Relaxed structures: R-3m GaGeTe(0001) on P-3m1 Ge2Sb2Te5(0001)

1 cell of GaGeTe(0001) on 1 of Ge2Sb2Te5(0001), with [11-20] along [11-20]; the film is strained by +4.7% and +4.7% in the plane and −2.6% along its normal. The learned potential PET-MAD placed the film on the substrate, for up to three pairs of terminations. DFT then relaxed up to 6 Å on each side of the interface, with the rest of the substrate held and the rest of the film rigid, and the same atoms of each slab alone.

The interface (4 Ga, 8 Ge, 4 Sb and 14 Te atoms), relaxed in r2SCAN+rVV10:
30
Lattice="4.2433 0 0 -2.1216 3.6748 0 0 0 67.2" pbc="T T F"
Te 2.125 1.227 6.555
Sb 0.006 0.004 8.261
Te 0.002 2.452 10.276
Ge 2.122 1.225 11.936
Te 0 0 13.655
Ge 0 2.45 15.374
Te 2.122 1.225 17.033
Sb 0 0 19.062
Te 0 2.45 20.765
Te 2.122 1.225 23.875
Sb 0 0 25.578
Te 0 2.45 27.607
Ge 2.122 1.225 29.266
Te 0 0 30.985
Ge 0 2.45 32.704
Te 2.138 1.216 34.376
Sb 4.222 0.012 36.382
Te 0.014 2.441 38.091
Te 2.135 1.218 41.283
Ga -2.108 3.668 42.453
Ge -2.096 3.661 44.889
Ge 0.032 2.432 45.62
Ga 0.031 2.432 48.055
Te 2.152 1.207 49.23
Te 0.032 2.433 52.724
Ga 2.154 1.208 53.9
Ge 2.153 1.208 56.334
Ge -2.088 3.657 57.064
Ga -2.085 3.658 59.497
Te 0.038 2.433 60.657

The strained slab of R-3m GaGeTe(0001) alone (4 Ga, 4 Ge and 4 Te atoms), relaxed in r2SCAN+rVV10:
12
Lattice="4.2433 0 0 -2.1216 3.6748 0 0 0 33.6" pbc="T T F"
Te 2.136 1.219 7.117
Ga -2.105 3.668 8.28
Ge -2.104 3.665 10.715
Ge 0.017 2.44 11.447
Ga 0.017 2.44 13.882
Te 2.137 1.215 15.056
Te 0.017 2.441 18.551
Ga 2.14 1.216 19.727
Ge 2.139 1.216 22.161
Ge -2.103 3.665 22.891
Ga -2.099 3.666 25.324
Te 0.023 2.441 26.483
